Ag2AlGaSe4 (Pc)

This crystal was built from AgAlS2 (Pna21; itself a constructed crystal) by replacing S by Se, then replacing 50% of the Al by Ga in an ordered pattern.

Method
We optimised the atoms and lattice with plane-wave HSE06 in our DFT code, keeping the symmetry. We then ran r2SCAN+SOC (our DFT code) on the result. For comparison we relaxed it with r2SCAN (our DFT code).

Computing times, on virtual CPUs of a shared AMD EPYC server
Method | k-points | One run
HSE06 (our DFT code) | 4×3×4 | 4.6 min on 6 CPUs
r2SCAN (our DFT code) | 4×3×4 | 98 s on 2 CPUs
MS-B86bl (VASP) | 4×3×4 | not given
r2SCAN+SOC (our DFT code) | 4×3×4 | 2.6 min on 6 CPUs
r2SCANh (VASP) | 2×2×2 | not given
One run is the wall time to compute the 16-atom cell from scratch, at fixed geometry with those k-points, plus any analysis of its bands, orbitals and charges, which differs between methods.

Structure
The crystal is monoclinic (Pc). Its primitive cell in POSCAR format:
Ag2AlGaSe4
1.0
0 6.9965 0
-0.0073 0 8.4328
6.7927 0 -0.006
Ga Al Se Ag
2 2 8 4
Direct
0.07 0.6266 0.0079
0.43 0.1266 0.5079
0.9308 0.3742 0.508
0.5692 0.8742 0.008
0.058 0.6107 0.6504
0.943 0.3886 0.1538
0.442 0.1107 0.1504
0.557 0.8886 0.6538
0.0976 0.1399 0.6108
0.8982 0.8613 0.1122
0.4024 0.6399 0.1108
0.6018 0.3613 0.6122
0.0901 0.1226 0.0008
0.9076 0.8761 0.5025
0.4099 0.6226 0.5008
0.5924 0.3761 0.0025

Properties
Band gap (eV): HSE06 gives 1.96, r2SCAN gives 1.42, r2SCAN+SOC gives 1.37
Formation energy (eV/atom): HSE06 gives −0.671, r2SCAN gives −0.637
Volume per atom (Å³): HSE06 gives 25.05, r2SCAN gives 24.82
Harmonic-mean electron mass (m_e): HSE06 gives 0.146, r2SCAN gives 0.138, r2SCAN+SOC gives 0.137

In HSE06 the gap is direct. LDA in the program VASP disagrees on the band gap, giving 0.71 eV. PBEsol in our DFT code disagrees on the band gap, giving 0.78 eV.

Stability
At 0 K, the machine-learned potential PET-OMAD-S finds no imaginary vibration in a supercell of 64 atoms.